Relaxed structures from a DFT study of an SnS-type monolayer of SnTe; at +2% strain along the armchair axis with the other axis held

They can include metastable forms, forms that only their symmetry keeps from distorting, and reference structures, such as a clean host or a free molecule. Many lattices were held, and may come from another functional.

A free-standing sheet (2 Sn and 2 Te atoms), relaxed in r2SCAN+rVV10:
4
Lattice="4.6972 0 0 0 4.5005 0 0 0 18" pbc="T T F"
Te 0.055 0.001 7.521
Sn 2.691 2.249 7.638
Sn 0.344 0 10.404
Te 2.404 2.251 10.52

A free-standing sheet (2 Sn and 2 Te atoms), relaxed in r2SCAN+rVV10:
4
Lattice="4.6972 0 0 0 4.5005 0 0 0 18" pbc="T T F"
Te 0.2 0 7.477
Sn 2.527 2.25 7.645
Sn 0.22 0 10.355
Te 2.547 2.25 10.523

A free-standing sheet (2 Sn and 2 Te atoms), relaxed in r2SCAN+rVV10:
4
Lattice="4.6972 0 0 0 4.5005 0 0 0 18" pbc="T T F"
Te 0.199 4.402 7.488
Sn 2.548 2.349 7.633
Sn 0.199 0.099 10.367
Te 2.548 2.152 10.512

A free-standing sheet (2 Sn and 2 Te atoms), relaxed in r2SCAN+rVV10 while held at one point of the path of reversal:
4
Lattice="4.6972 0 0 0 4.5005 0 0 0 18" pbc="T T F"
Te 0.199 4.401 7.511
Sn 2.55 2.347 7.651
Sn 0.197 0.101 10.391
Te 2.548 2.153 10.53

A free-standing sheet (2 Sn and 2 Te atoms), relaxed in r2SCAN:
4
Lattice="4.7832 0 0 0 4.505 0 0 0 18" pbc="T T F"
Te 0.203 0 7.485
Sn 2.594 2.253 7.64
Sn 0.203 0 10.36
Te 2.594 2.253 10.515

A free-standing sheet (2 Sn and 2 Te atoms), relaxed in r2SCAN:
4
Lattice="4.7832 0 0 0 4.505 0 0 0 18" pbc="T T F"
Te 0.027 0.001 7.542
Sn 2.769 2.252 7.619
Sn 0.379 0 10.422
Te 2.419 2.253 10.5

A free-standing sheet (2 Sn and 2 Te atoms), relaxed in r2SCAN:
4
Lattice="4.7832 0 0 0 4.505 0 0 0 18" pbc="T T F"
Te 0.228 0 7.5
Sn 2.388 2.253 7.61
Sn 0.409 0 10.39
Te 2.569 2.253 10.5

A free-standing sheet (2 Sn and 2 Te atoms), relaxed in r2SCAN:
4
Lattice="4.7832 0 0 0 4.505 0 0 0 18" pbc="T T F"
Te 0.203 4.386 7.503
Sn 2.594 2.371 7.621
Sn 0.203 0.119 10.379
Te 2.594 2.134 10.497

A free-standing sheet (2 Sn and 2 Te atoms), relaxed in r2SCAN while held at one point of the path of reversal:
4
Lattice="4.7832 0 0 0 4.505 0 0 0 18" pbc="T T F"
Te 0.203 4.385 7.522
Sn 2.597 2.373 7.645
Sn 0.2 0.118 10.397
Te 2.595 2.133 10.52

A free-standing sheet (2 Sn and 2 Te atoms), relaxed in PBEsol:
4
Lattice="4.5625 0 0 0 4.4732 0 0 0 18" pbc="T T F"
Te 0.141 0.001 7.464
Sn 2.528 2.234 7.695
Sn 0.245 0.001 10.347
Te 2.423 2.238 10.577

A free-standing sheet (2 Sn and 2 Te atoms), relaxed in PBEsol:
4
Lattice="4.5625 0 0 0 4.4732 0 0 0 18" pbc="T T F"
Te 0.193 4.472 7.44
Sn 2.475 2.237 7.677
Sn 0.193 0.001 10.323
Te 2.475 2.236 10.56

A free-standing sheet (2 Sn and 2 Te atoms), relaxed in PBEsol while held at one point of the path of reversal:
4
Lattice="4.5625 0 0 0 4.4732 0 0 0 18" pbc="T T F"
Te 0.194 0.01 7.461
Sn 2.475 2.225 7.698
Sn 0.193 4.465 10.344
Te 2.474 2.247 10.581

A free-standing sheet (2 Sn and 2 Te atoms), relaxed in LDA:
4
Lattice="4.5246 0 0 0 4.436 0 0 0 18" pbc="T T F"
Te 0.139 0.001 7.478
Sn 2.507 2.215 7.696
Sn 0.244 0.001 10.346
Te 2.402 2.219 10.563

A free-standing sheet (2 Sn and 2 Te atoms), relaxed in LDA:
4
Lattice="4.5246 0 0 0 4.436 0 0 0 18" pbc="T T F"
Te 0.192 4.434 7.455
Sn 2.454 2.22 7.678
Sn 0.192 0.002 10.322
Te 2.454 2.216 10.545

A free-standing sheet (2 Sn and 2 Te atoms), relaxed in LDA while held at one point of the path of reversal:
4
Lattice="4.5246 0 0 0 4.436 0 0 0 18" pbc="T T F"
Te 0.192 0.011 7.475
Sn 2.455 2.206 7.699
Sn 0.191 4.427 10.342
Te 2.454 2.229 10.567
